Relaxed structures from a DFT study of interstitial H in amorphous In-Zn oxide (In:Zn = 1:5)

They can include metastable forms and reference structures, such as a clean host or a free molecule. Learned potentials proposed many of the starting structures, and made any amorphous part.

A periodic cell (HIn12O78Zn60, charge -1), relaxed in r2SCAN:
151
Lattice="12.2209 0 0 0 12.2209 0 0 0 12.2209" pbc="T T T"
O 3.086 0.468 0.016
O 5.17 6.771 0.013
Zn 3.429 5.882 0.285
In 4.895 11.675 0.333
O 5.601 1.785 0.374
Zn 10.355 6.079 0.418
O 0.104 5.761 0.54
Zn 3.557 2.233 0.615
O 2.765 4.01 0.582
Zn 6.541 5.465 0.56
O 0.373 10.129 0.592
Zn 10.313 1.94 0.733
O 11.967 0.654 0.757
Zn 1.497 11.809 0.796
In 10.698 11.165 0.928
Zn 0.316 3.785 0.985
O 9.159 0.339 1.118
O 10.363 7.944 1.078
O 8.407 5.847 1.174
O 7.056 9.15 1.205
O 2.893 7.595 1.331
In 4.925 8.518 1.258
Zn 1.221 8.59 1.275
Zn 8.388 7.816 1.586
O 5.384 4.702 1.925
O 10.783 3.317 1.975
O 7.983 2.796 2.149
O 4.936 10.642 2.176
In 5.912 2.752 2.3
Zn 9.111 4.515 2.541
O 3.751 2.403 2.593
Zn 2.964 4.25 2.584
Zn 0.207 5.864 2.597
O 1.978 11.716 2.707
Zn 8.611 1.022 2.8
O 1.009 4.108 2.901
Zn 6.693 10.185 2.89
O 0.628 7.768 2.959
O 10.841 10.496 2.959
O 5.614 7.612 3.08
In 10.783 8.192 3.289
O 10.636 6.009 3.385
Zn 2.611 7.544 3.4
Zn 5.156 5.818 3.495
O 8.705 8.673 3.451
Zn 3.512 10.77 3.461
O 7.555 11.792 3.505
Zn 0.222 11.443 3.593
Zn 11.332 2.489 3.746
O 3.151 5.766 3.789
In 2.599 1.299 3.91
Zn 9.129 10.65 3.931
O 0.512 1.16 4.216
O 9.698 1.512 4.327
O 6.181 2.128 4.299
Zn 7.064 7.971 4.329
O 2.969 9.155 4.356
O 8.501 4.621 4.485
Zn 8.051 2.751 4.62
Zn 6.114 0.179 4.728
O 4.072 -0.001 4.756
Zn 1.171 4.115 4.897
O 6.371 9.754 4.919
Zn 10.334 5.135 5.115
O 5.28 4.853 5.185
O 2.71 2.945 5.337
Zn 4.758 3.007 5.375
O 11.534 3.617 5.431
O 10.902 8.229 5.471
Zn 4.647 9.129 5.514
O 0.346 10.812 5.463
Zn 7.08 5.086 5.818
Zn 3.456 5.692 5.816
O 9.354 11.046 5.808
Zn 1.872 9.818 5.934
Zn 0.827 0.44 6.048
O 1.228 5.769 5.951
O 7.372 7.011 5.958
Zn 0.229 7.32 6.006
In 9.598 0.822 6.373
O 4.168 7.407 6.403
Zn 9.223 7.46 6.444
O 8.305 2.441 6.53
Zn 10.936 9.995 6.451
O 6.387 12.13 6.652
In 7.518 10.37 6.82
O 3.538 10.149 6.883
O 10.026 5.751 7.05
In 4.262 12.13 7.045
O 11.554 0.996 7.121
O 4.789 2.099 7.12
O 2.277 0.696 7.307
Zn 11.655 2.933 7.267
Zn 5.913 7.24 7.274
O 1.233 8.361 7.344
Zn 8.999 4.061 7.514
O 3.12 4.835 7.609
O 9.059 8.994 7.556
Zn 6.663 2.314 7.655
In 2.848 2.71 7.712
O 7.088 4.364 7.675
Zn 1.139 5.251 7.837
Zn 3.158 8.349 7.782
O 6.129 9.111 7.796
H 9.044 0.66 8.182
O 11.629 10.447 8.239
O 0.945 3.349 8.418
Zn 0.153 0.009 8.641
O 10.273 3.244 8.724
O 5.42 6.398 8.985
Zn 7.73 8.59 9.034
Zn 0.243 8.778 8.968
O 7.985 10.896 8.997
Zn 3.701 5.73 9.15
In 10.178 6.464 9.189
O 12.211 5.842 9.29
Zn 5.108 9.913 9.293
O 4.691 11.816 9.254
Zn 6.936 5.272 9.352
O 8.183 6.735 9.371
Zn 9.416 1.612 9.549
O 6.938 1.839 9.538
In 9.955 10.577 9.519
O 3.71 8.498 9.588
Zn 6.679 12.16 9.596
O 10.698 8.402 9.827
O 3.666 2.548 10.02
Zn 11.584 3.973 9.997
O 1.37 0.057 10.096
O 10.795 0.291 10.057
Zn 3.177 0.549 10.111
Zn 5.346 7.58 10.515
O 6.534 9.064 10.519
Zn 5.596 2.704 10.655
O 2.611 5.583 10.675
Zn 2.234 3.62 10.831
O 0.929 8.325 10.839
O 10.117 5.138 10.944
Zn 0.843 6.369 11.019
Zn 0.077 1.085 11.084
O 6.683 4.358 11.094
Zn 2.617 9.101 11.064
Zn 8.574 4.084 11.25
O 9.087 2.266 11.43
O 0.413 3.039 11.357
O 9.655 10.17 11.623
O 6.752 11.753 11.627
Zn 11.206 8.739 11.696
Zn 7.675 10.011 11.769
O 4.032 9.835 12.014
Zn 7.677 1.138 12.201

A periodic cell (HIn12O78Zn60, charge -1), relaxed in HSE06:
151
Lattice="12.2209 0 0 0 12.2209 0 0 0 12.2209" pbc="T T T"
O 3.104 0.457 0.02
Zn 7.676 1.141 0.017
O 5.169 6.776 0.011
Zn 3.428 5.887 0.278
In 4.889 11.647 0.327
O 5.612 1.799 0.389
Zn 10.35 6.086 0.418
O 0.097 5.766 0.534
Zn 3.585 2.226 0.624
O 2.787 4.006 0.583
Zn 6.536 5.462 0.553
O 0.37 10.127 0.591
O 11.967 0.645 0.745
Zn 10.31 1.927 0.742
Zn 1.499 11.81 0.807
In 10.706 11.164 0.935
Zn 0.3 3.795 0.984
O 9.17 0.327 1.132
O 10.365 7.948 1.078
O 8.41 5.835 1.173
O 7.054 9.138 1.2
O 2.891 7.6 1.329
In 4.928 8.507 1.26
Zn 1.205 8.582 1.282
Zn 8.395 7.813 1.59
O 5.404 4.692 1.93
O 10.778 3.308 1.981
O 7.974 2.768 2.141
O 4.933 10.637 2.167
In 5.914 2.754 2.31
Zn 9.091 4.495 2.54
O 3.755 2.397 2.604
Zn 2.952 4.236 2.586
Zn 0.192 5.87 2.592
O 1.976 11.722 2.713
Zn 8.607 1.006 2.81
O 1.003 4.119 2.895
Zn 6.683 10.173 2.885
O 0.62 7.771 2.965
O 10.843 10.496 2.956
O 5.622 7.609 3.07
In 10.78 8.188 3.295
O 10.632 6.022 3.391
Zn 2.609 7.546 3.392
O 8.709 8.668 3.448
Zn 5.145 5.817 3.485
Zn 3.511 10.775 3.454
O 7.552 11.773 3.5
Zn 0.224 11.438 3.609
Zn 11.327 2.478 3.76
O 3.15 5.766 3.784
In 2.603 1.298 3.913
Zn 9.128 10.639 3.937
O 0.529 1.163 4.218
O 9.69 1.501 4.339
O 6.19 2.123 4.294
Zn 7.066 7.97 4.332
O 2.971 9.158 4.352
O 8.501 4.604 4.485
Zn 8.057 2.738 4.638
Zn 6.114 0.173 4.724
O 4.067 0.005 4.75
Zn 1.166 4.122 4.892
O 6.372 9.744 4.918
Zn 10.333 5.129 5.11
O 5.279 4.851 5.179
O 2.711 2.947 5.325
Zn 4.763 3.004 5.368
O 11.533 3.614 5.432
O 10.901 8.228 5.465
Zn 4.642 9.134 5.518
O 0.344 10.812 5.474
Zn 7.076 5.085 5.812
Zn 3.462 5.696 5.815
O 9.344 11.058 5.809
Zn 1.877 9.822 5.93
O 1.22 5.771 5.951
O 7.365 7.003 5.956
Zn 0.232 7.331 6.018
Zn 0.818 0.438 6.051
In 9.593 0.817 6.384
O 4.165 7.412 6.409
O 8.313 2.434 6.545
Zn 9.213 7.455 6.452
Zn 10.914 9.989 6.459
O 6.375 12.109 6.644
In 7.516 10.37 6.817
O 3.541 10.164 6.879
In 4.267 12.136 7.042
O 11.544 0.992 7.117
O 4.79 2.101 7.118
O 10.03 5.756 7.051
O 2.295 0.706 7.281
Zn 11.655 2.923 7.271
Zn 5.908 7.247 7.279
O 1.23 8.375 7.351
Zn 9.006 4.065 7.513
O 9.053 9.008 7.529
O 3.121 4.825 7.604
Zn 6.662 2.333 7.67
In 2.845 2.71 7.674
O 7.097 4.368 7.674
Zn 1.141 5.238 7.831
Zn 3.156 8.369 7.775
O 6.138 9.114 7.788
H 9.033 0.629 8.178
O 11.606 10.448 8.252
O 0.958 3.341 8.394
Zn 0.131 0.007 8.65
O 10.274 3.244 8.725
O 5.417 6.401 8.993
Zn 7.739 8.606 9.029
Zn 0.232 8.789 8.975
O 7.991 10.889 9.007
Zn 3.723 5.68 9.153
In 10.181 6.472 9.191
O 4.696 11.818 9.247
Zn 6.945 5.294 9.344
O 12.204 5.839 9.282
O 8.196 6.747 9.333
Zn 5.115 9.915 9.277
O 6.946 1.837 9.542
In 9.951 10.601 9.533
Zn 9.416 1.62 9.552
O 3.716 8.511 9.578
Zn 6.68 12.161 9.605
O 10.686 8.403 9.828
O 3.679 2.558 10.041
Zn 11.575 3.985 9.998
O 1.378 0.083 10.079
O 10.796 0.3 10.055
Zn 3.186 0.569 10.107
Zn 5.342 7.596 10.514
O 6.538 9.07 10.512
Zn 5.615 2.707 10.67
O 2.613 5.585 10.671
Zn 2.239 3.623 10.844
O 0.926 8.329 10.844
O 10.108 5.155 10.934
Zn 0.844 6.373 11.005
Zn 0.087 1.09 11.08
O 6.7 4.37 11.083
Zn 2.625 9.092 11.05
Zn 8.585 4.077 11.269
O 9.085 2.261 11.443
O 0.408 3.051 11.354
O 9.662 10.187 11.626
O 6.739 11.762 11.643
Zn 11.199 8.755 11.692
Zn 7.668 10.018 11.771
O 4.031 9.816 12.028

A periodic cell (HIn12O78Zn60, charge +1), relaxed in r2SCAN:
151
Lattice="12.2209 0 0 0 12.2209 0 0 0 12.2209" pbc="T T T"
O 3.065 0.463 0.013
Zn 7.649 1.23 0.112
Zn 3.454 5.871 0.322
O 5.562 1.81 0.381
In 4.877 11.693 0.351
Zn 10.449 6.098 0.483
Zn 3.524 2.234 0.632
O 2.679 3.998 0.629
Zn 6.501 5.488 0.555
O 0.193 5.803 0.603
O 0.339 10.093 0.601
O 11.912 0.618 0.699
Zn 1.448 11.813 0.749
Zn 10.326 1.924 0.815
In 10.665 11.127 0.947
Zn 0.379 3.817 0.961
O 9.145 0.308 1.143
O 10.362 7.962 1.093
O 8.409 5.79 1.151
O 7.07 9.147 1.22
O 2.906 7.607 1.349
In 4.925 8.525 1.287
Zn 1.199 8.552 1.294
Zn 8.397 7.789 1.577
O 10.797 3.398 1.933
O 5.316 4.74 1.901
O 7.926 2.783 2.045
O 4.934 10.653 2.186
In 5.881 2.805 2.331
O 3.758 2.422 2.615
Zn 2.918 4.247 2.624
Zn 9.09 4.463 2.563
Zn 0.212 5.828 2.678
O 1.959 11.763 2.673
Zn 8.525 1.051 2.782
Zn 6.691 10.196 2.897
O 0.963 4.043 3.004
O 0.623 7.749 3
O 10.854 10.493 2.989
O 5.628 7.616 3.099
In 10.79 8.179 3.325
O 10.629 6.008 3.437
Zn 2.603 7.549 3.417
Zn 3.475 10.797 3.434
Zn 5.119 5.834 3.499
O 8.716 8.654 3.453
Zn 0.234 11.468 3.587
O 7.569 11.795 3.558
Zn 11.459 2.628 3.677
O 3.123 5.764 3.815
In 2.588 1.323 3.91
Zn 9.122 10.608 3.908
O 9.737 1.653 4.159
O 0.501 1.179 4.26
O 6.223 2.169 4.343
Zn 7.092 7.939 4.331
O 2.971 9.177 4.342
O 8.52 4.547 4.541
Zn 6.077 0.213 4.71
O 4.055 0.013 4.752
Zn 8.06 2.709 4.803
O 6.387 9.731 4.907
Zn 1.186 4.1 5.011
O 5.295 4.89 5.195
Zn 10.349 5.134 5.163
O 2.734 2.934 5.386
Zn 4.771 3.046 5.413
O 11.527 3.595 5.508
O 10.891 8.252 5.543
Zn 4.639 9.134 5.473
O 0.409 10.871 5.467
Zn 7.099 5.137 5.812
Zn 3.455 5.702 5.844
O 9.407 11.024 5.809
Zn 1.903 9.815 5.936
In 9.891 0.798 6.016
O 1.246 5.768 6.015
O 7.437 7.057 6.008
Zn 0.928 0.484 6.085
Zn 0.209 7.292 6.058
O 4.18 7.426 6.39
Zn 11.069 10.032 6.416
Zn 9.264 7.533 6.572
O 6.372 12.136 6.628
O 8.501 2.158 6.7
In 7.487 10.368 6.72
O 3.575 10.148 6.893
In 4.257 12.141 7.035
O 11.581 0.982 7.136
O 4.832 2.098 7.14
O 10.054 5.778 7.081
Zn 5.903 7.264 7.252
O 1.247 8.38 7.337
O 2.308 0.712 7.395
Zn 11.686 2.927 7.356
Zn 9.068 4.029 7.524
Zn 6.708 2.219 7.63
O 7.159 4.25 7.596
O 3.18 4.864 7.662
O 9.005 9.12 7.732
In 2.914 2.734 7.773
Zn 3.159 8.342 7.778
O 6.178 9.14 7.801
Zn 1.201 5.249 7.903
O 11.657 10.424 8.24
H 8.363 0.086 8.369
O 0.998 3.342 8.46
Zn 0.129 12.207 8.655
O 10.287 3.248 8.79
O 8.108 11.46 8.763
O 5.516 6.428 8.991
Zn 7.692 8.394 9.009
Zn 0.3 8.768 8.993
Zn 3.779 5.79 9.197
In 10.241 6.42 9.246
Zn 5.076 9.925 9.23
Zn 6.949 5.167 9.288
O 0.048 5.827 9.345
O 8.232 6.608 9.348
O 4.647 11.826 9.276
O 7.116 1.837 9.541
In 9.947 10.474 9.459
O 3.758 8.469 9.578
Zn 6.5 0.008 9.754
Zn 9.303 1.808 9.764
O 10.744 8.377 9.84
O 10.608 0.356 9.886
O 3.712 2.526 10.034
Zn 3.089 0.559 10.129
Zn 11.598 3.988 10.067
O 1.279 0.041 10.151
O 6.656 9.182 10.429
Zn 5.438 7.659 10.523
Zn 5.655 2.72 10.684
O 2.675 5.559 10.704
Zn 2.25 3.606 10.82
O 0.99 8.325 10.842
Zn 12.141 1.096 11.026
O 10.18 5.166 11.021
O 6.689 4.372 11.083
Zn 0.917 6.373 11.057
Zn 2.681 9.073 11.086
O 0.43 3.009 11.36
Zn 8.583 4.243 11.503
O 9.056 2.392 11.603
O 9.648 10.186 11.557
Zn 11.241 8.749 11.704
O 6.766 11.802 11.67
Zn 7.689 10.052 11.832
O 4.13 9.821 11.969
O 5.185 6.821 12.212

A periodic cell (HIn12O78Zn60, charge +1), relaxed in HSE06:
151
Lattice="12.2209 0 0 0 12.2209 0 0 0 12.2209" pbc="T T T"
O 3.081 0.452 0.013
Zn 7.65 1.239 0.144
Zn 3.44 5.882 0.312
In 4.868 11.664 0.349
O 5.569 1.831 0.388
Zn 6.485 5.482 0.55
Zn 10.447 6.098 0.485
Zn 3.548 2.228 0.636
O 2.694 3.994 0.626
O 0.187 5.804 0.598
O 0.332 10.093 0.598
O 11.914 0.614 0.689
Zn 10.326 1.919 0.82
Zn 1.451 11.817 0.762
In 10.674 11.131 0.946
Zn 0.381 3.824 0.962
O 8.411 5.766 1.145
O 10.363 7.961 1.092
O 9.159 0.301 1.15
O 7.069 9.13 1.211
O 2.901 7.614 1.348
Zn 1.18 8.547 1.302
In 4.926 8.513 1.29
Zn 8.405 7.784 1.578
O 10.795 3.387 1.946
O 5.338 4.725 1.916
O 7.917 2.745 2.046
O 4.935 10.645 2.179
In 5.883 2.799 2.337
O 3.762 2.413 2.621
Zn 2.915 4.234 2.625
Zn 9.075 4.435 2.561
Zn 0.199 5.833 2.673
O 1.962 11.765 2.679
Zn 8.536 1.024 2.794
Zn 6.685 10.179 2.892
O 0.964 4.055 2.997
O 0.614 7.754 3.006
O 10.857 10.495 2.981
O 5.64 7.61 3.088
In 10.787 8.175 3.329
O 10.628 6.022 3.442
Zn 2.599 7.551 3.409
O 8.723 8.649 3.449
Zn 3.479 10.8 3.43
Zn 5.112 5.833 3.496
Zn 0.239 11.466 3.598
O 7.568 11.771 3.554
Zn 11.456 2.617 3.692
O 3.124 5.765 3.809
In 2.598 1.322 3.913
Zn 9.128 10.596 3.914
O 9.733 1.633 4.178
O 0.525 1.183 4.259
O 6.229 2.162 4.335
Zn 7.098 7.936 4.334
O 2.976 9.18 4.341
O 8.521 4.533 4.538
O 4.054 0.017 4.746
Zn 6.082 0.207 4.71
Zn 8.065 2.699 4.811
O 6.392 9.717 4.91
Zn 1.185 4.104 5.004
O 5.298 4.889 5.195
Zn 10.348 5.131 5.158
O 2.741 2.938 5.371
Zn 4.777 3.044 5.407
O 11.528 3.594 5.506
O 10.889 8.253 5.538
Zn 4.637 9.135 5.479
O 0.411 10.872 5.475
Zn 7.101 5.136 5.81
Zn 3.458 5.702 5.843
O 9.4 11.032 5.812
Zn 1.912 9.823 5.933
In 9.872 0.793 6.032
O 1.239 5.77 6.014
O 7.433 7.049 6.009
Zn 0.921 0.485 6.088
Zn 0.214 7.304 6.068
O 4.176 7.426 6.396
Zn 11.062 10.032 6.416
Zn 9.258 7.533 6.581
O 6.365 12.11 6.621
O 8.496 2.152 6.705
In 7.482 10.36 6.713
O 3.583 10.162 6.892
In 4.266 12.149 7.029
O 11.567 0.975 7.125
O 4.838 2.1 7.138
O 10.061 5.784 7.082
Zn 5.898 7.263 7.257
O 1.243 8.396 7.34
O 2.331 0.725 7.365
Zn 11.686 2.915 7.358
Zn 9.076 4.038 7.529
O 7.17 4.26 7.602
Zn 6.706 2.252 7.655
O 3.182 4.853 7.66
O 9 9.134 7.723
In 2.919 2.732 7.753
Zn 3.155 8.356 7.77
O 6.184 9.137 7.791
Zn 1.2 5.231 7.895
O 11.636 10.425 8.247
H 8.341 0.078 8.366
O 1.01 3.33 8.435
Zn 0.099 12.207 8.663
O 10.287 3.243 8.788
O 8.107 11.458 8.774
O 5.513 6.437 9.005
Zn 7.693 8.412 9.008
Zn 0.291 8.781 8.998
Zn 3.797 5.749 9.198
In 10.243 6.433 9.249
Zn 5.073 9.931 9.198
Zn 6.96 5.195 9.292
O 0.037 5.823 9.335
O 8.246 6.625 9.312
O 4.655 11.831 9.269
In 9.94 10.486 9.463
O 7.114 1.834 9.551
O 3.759 8.487 9.567
Zn 6.504 0.008 9.774
Zn 9.302 1.81 9.774
O 10.733 8.382 9.839
O 10.607 0.355 9.885
O 3.713 2.537 10.037
O 1.285 0.065 10.127
Zn 3.098 0.572 10.123
Zn 11.579 4 10.07
O 6.654 9.198 10.421
Zn 5.426 7.684 10.526
Zn 5.663 2.726 10.7
O 2.67 5.565 10.697
Zn 2.248 3.611 10.823
O 0.983 8.328 10.846
Zn 12.158 1.1 11.025
O 10.169 5.185 11.01
Zn 0.91 6.377 11.04
O 6.701 4.382 11.078
Zn 2.686 9.063 11.073
O 0.42 3.022 11.355
Zn 8.589 4.244 11.533
O 9.059 2.393 11.611
O 9.65 10.202 11.556
Zn 11.229 8.765 11.7
O 6.75 11.811 11.695
Zn 7.681 10.059 11.835
O 4.125 9.801 11.988
O 5.178 6.824 12.211

A periodic cell (HIn12O78Zn60, charge +1), relaxed in r2SCAN:
151
Lattice="12.2209 0 0 0 12.2209 0 0 0 12.2209" pbc="T T T"
O 3.086 0.457 0.027
O 5.418 1.873 0.286
Zn 3.534 5.86 0.325
In 4.937 11.71 0.317
Zn 10.372 6.081 0.425
Zn 6.601 5.464 0.514
Zn 3.454 2.241 0.639
O 2.691 4.029 0.635
O 0.12 5.777 0.586
O 0.507 10.098 0.621
H 8.512 12.053 0.603
O 11.912 0.603 0.744
Zn 10.319 1.882 0.712
Zn 1.526 11.815 0.801
In 10.841 10.994 0.946
Zn 0.293 3.8 0.971
O 10.395 7.965 1.093
O 9.222 0.107 1.216
O 8.442 5.855 1.211
O 7.089 9.175 1.24
Zn 1.252 8.508 1.291
In 4.954 8.533 1.277
O 2.957 7.584 1.358
Zn 8.406 7.818 1.623
O 7.782 2.563 1.777
O 10.703 3.322 1.933
O 5.383 4.766 1.877
O 4.938 10.68 2.171
In 5.808 2.813 2.333
O 3.713 2.438 2.625
Zn 2.863 4.258 2.63
Zn 9.228 4.626 2.595
Zn 0.223 5.84 2.651
O 1.979 11.781 2.725
Zn 8.45 1.061 2.766
Zn 6.655 10.192 2.94
O 0.912 4.034 2.973
O 0.648 7.733 3
O 10.89 10.451 3.006
O 5.625 7.659 3.127
In 10.815 8.174 3.342
Zn 2.644 7.569 3.435
Zn 3.503 10.803 3.447
Zn 5.13 5.853 3.47
O 10.645 5.993 3.457
O 8.737 8.639 3.476
O 7.572 11.784 3.549
Zn 0.248 11.455 3.615
Zn 11.387 2.561 3.688
O 3.128 5.768 3.803
Zn 9.12 10.593 3.903
In 2.58 1.322 3.95
O 9.673 1.589 4.164
O 0.479 1.173 4.271
O 6.223 2.172 4.319
Zn 7.087 7.993 4.378
O 2.997 9.192 4.369
O 8.506 4.545 4.478
Zn 6.088 0.197 4.716
O 4.07 0.022 4.772
Zn 8.053 2.72 4.799
Zn 1.136 4.078 4.991
O 6.411 9.788 4.965
O 5.287 4.888 5.164
Zn 10.331 5.125 5.198
O 2.71 2.951 5.383
Zn 4.772 3.053 5.429
O 11.487 3.568 5.488
O 10.9 8.229 5.549
Zn 4.671 9.171 5.515
O 0.417 10.84 5.481
Zn 7.086 5.128 5.805
Zn 3.458 5.705 5.835
O 9.415 10.99 5.793
O 1.227 5.751 5.982
O 7.431 7.038 6.011
Zn 0.241 7.305 6.047
Zn 1.926 9.821 5.966
Zn 0.874 0.466 6.094
In 9.792 0.761 6.084
O 4.19 7.434 6.396
Zn 11.065 10.016 6.43
Zn 9.253 7.533 6.565
O 6.372 -0.001 6.65
O 8.464 2.201 6.669
O 3.589 10.168 6.934
In 7.555 10.503 6.89
O 11.527 0.935 7.148
O 4.788 2.116 7.146
O 10.006 5.742 7.091
In 4.254 12.167 7.059
Zn 11.616 2.881 7.33
Zn 5.921 7.309 7.259
O 1.274 8.357 7.347
O 2.277 0.707 7.382
Zn 6.695 2.101 7.622
Zn 9.011 3.991 7.575
O 7.108 4.242 7.582
O 3.143 4.869 7.652
O 9.019 9.095 7.732
In 2.855 2.736 7.759
Zn 3.18 8.338 7.797
O 6.198 9.183 7.822
Zn 1.163 5.247 7.873
O 11.679 10.393 8.242
O 0.922 3.339 8.421
Zn 0.174 12.168 8.667
O 10.221 3.135 8.797
O 8.301 11.62 8.76
O 5.487 6.459 8.989
Zn 7.713 8.411 9.03
Zn 0.297 8.75 8.991
Zn 3.756 5.79 9.177
In 10.229 6.397 9.221
Zn 5.079 9.962 9.242
Zn 6.914 5.191 9.25
O 0.036 5.798 9.345
O 4.753 11.872 9.331
O 8.217 6.61 9.382
In 9.944 10.51 9.45
Zn 9.283 1.486 9.606
O 7.007 1.877 9.568
O 3.753 8.516 9.598
Zn 6.712 12.169 9.737
O 10.731 8.346 9.812
O 10.775 0.289 9.963
O 3.619 2.561 9.974
Zn 11.6 3.905 9.999
O 1.363 -0.001 10.145
Zn 3.153 0.547 10.137
O 6.663 9.202 10.447
Zn 5.516 2.766 10.529
Zn 5.42 7.686 10.525
O 2.688 5.584 10.716
Zn 2.227 3.645 10.856
O 0.971 8.31 10.862
O 10.168 5.101 10.974
Zn 0.029 1.052 11.062
O 6.717 4.334 11.052
Zn 0.906 6.348 11.058
Zn 2.656 9.117 11.093
Zn 8.621 4.056 11.169
O 0.423 2.996 11.377
O 9.089 2.219 11.475
O 9.695 10.166 11.585
Zn 11.215 8.649 11.66
Zn 7.721 10.017 11.826
O 6.919 11.891 11.791
O 4.146 9.838 11.966
Zn 7.381 1.649 12.201
O 5.255 6.818 12.212

A periodic cell (HIn12O78Zn60, charge +1), relaxed in HSE06:
151
Lattice="12.2209 0 0 0 12.2209 0 0 0 12.2209" pbc="T T T"
O 3.095 0.441 0.021
Zn 7.39 1.629 0.006
O 5.424 1.879 0.279
Zn 3.505 5.873 0.306
In 4.928 11.687 0.308
Zn 10.386 6.102 0.426
Zn 6.577 5.456 0.522
Zn 3.475 2.231 0.637
O 2.703 4.021 0.626
O 0.13 5.791 0.584
O 0.488 10.098 0.616
H 8.523 12.043 0.603
O 11.905 0.602 0.734
Zn 10.316 1.891 0.741
Zn 1.518 11.82 0.807
Zn 0.304 3.817 0.97
In 10.842 11.004 0.961
O 10.399 7.974 1.095
O 9.225 0.106 1.213
O 8.446 5.838 1.202
O 7.087 9.158 1.232
O 2.948 7.6 1.345
Zn 1.227 8.503 1.295
In 4.957 8.521 1.27
Zn 8.415 7.813 1.622
O 7.765 2.516 1.798
O 5.399 4.742 1.899
O 10.712 3.33 1.951
O 4.933 10.674 2.156
In 5.809 2.798 2.34
O 3.721 2.422 2.623
Zn 2.873 4.245 2.626
Zn 9.241 4.649 2.612
Zn 0.221 5.847 2.652
O 1.974 11.783 2.726
Zn 8.449 1.024 2.78
Zn 6.639 10.173 2.932
O 0.924 4.048 2.967
O 0.641 7.741 3.006
O 10.888 10.455 3.007
O 5.63 7.654 3.108
In 10.814 8.176 3.345
Zn 2.646 7.574 3.42
Zn 3.504 10.81 3.436
Zn 5.125 5.851 3.469
O 10.646 6.004 3.46
O 8.742 8.627 3.475
O 7.567 11.752 3.549
Zn 0.252 11.453 3.637
Zn 11.391 2.554 3.701
O 3.13 5.772 3.792
In 2.59 1.32 3.95
Zn 9.117 10.572 3.922
O 9.675 1.572 4.168
O 0.505 1.176 4.276
O 6.234 2.164 4.318
Zn 7.083 7.987 4.377
O 2.996 9.198 4.363
O 8.518 4.534 4.488
Zn 6.092 0.19 4.72
O 4.067 0.025 4.765
Zn 8.066 2.71 4.799
Zn 1.147 4.08 4.984
O 6.408 9.771 4.962
O 5.287 4.884 5.165
Zn 10.345 5.118 5.199
O 2.722 2.949 5.368
Zn 4.779 3.046 5.426
O 11.498 3.564 5.489
O 10.905 8.228 5.535
Zn 4.663 9.175 5.52
O 0.408 10.845 5.5
Zn 7.083 5.119 5.804
Zn 3.462 5.707 5.83
O 9.405 11.003 5.804
O 1.218 5.754 5.979
O 7.417 7.023 6.003
Zn 1.928 9.831 5.957
Zn 0.877 0.468 6.105
In 9.795 0.759 6.08
Zn 0.252 7.322 6.055
O 4.18 7.438 6.399
Zn 11.043 10.007 6.445
Zn 9.243 7.517 6.549
O 6.366 12.196 6.647
O 8.479 2.189 6.671
O 3.588 10.185 6.928
In 7.548 10.486 6.893
O 11.521 0.94 7.138
O 4.802 2.114 7.148
O 10.018 5.747 7.088
In 4.264 12.171 7.056
Zn 11.628 2.878 7.339
Zn 5.91 7.302 7.259
O 2.307 0.723 7.36
O 1.265 8.38 7.354
Zn 6.708 2.114 7.63
Zn 9.023 4.001 7.561
O 7.122 4.231 7.582
O 3.144 4.859 7.645
O 9.024 9.077 7.697
In 2.872 2.736 7.75
Zn 3.175 8.364 7.788
O 6.197 9.169 7.815
Zn 1.165 5.232 7.864
O 11.644 10.403 8.262
O 0.945 3.333 8.412
Zn 0.125 12.179 8.678
O 10.232 3.165 8.794
O 8.239 11.506 8.77
O 5.487 6.444 8.991
Zn 7.727 8.421 9.016
Zn 0.279 8.767 8.997
Zn 6.925 5.195 9.245
Zn 3.765 5.762 9.173
In 10.228 6.415 9.217
Zn 5.091 9.952 9.239
O 0.026 5.808 9.325
O 8.227 6.611 9.346
O 4.748 11.861 9.331
In 9.927 10.531 9.466
Zn 9.274 1.573 9.648
O 7.046 1.863 9.573
O 3.762 8.507 9.587
Zn 6.707 12.165 9.745
O 10.715 8.354 9.819
O 10.726 0.319 9.955
O 3.63 2.566 9.973
Zn 11.593 3.937 10.005
O 1.342 0.043 10.126
Zn 3.145 0.554 10.127
O 6.671 9.184 10.443
Zn 5.536 2.756 10.546
Zn 5.43 7.675 10.52
O 2.675 5.583 10.703
Zn 2.226 3.642 10.848
O 0.97 8.319 10.863
O 6.723 4.341 11.049
O 10.168 5.141 10.97
Zn 0.899 6.358 11.035
Zn 0.008 1.068 11.058
Zn 2.675 9.094 11.079
Zn 8.625 4.104 11.242
O 0.41 3.014 11.373
O 9.087 2.263 11.516
O 9.701 10.189 11.595
Zn 11.216 8.685 11.658
Zn 7.714 10.013 11.823
O 6.905 11.885 11.803
O 4.157 9.82 11.968
O 5.24 6.812 12.212
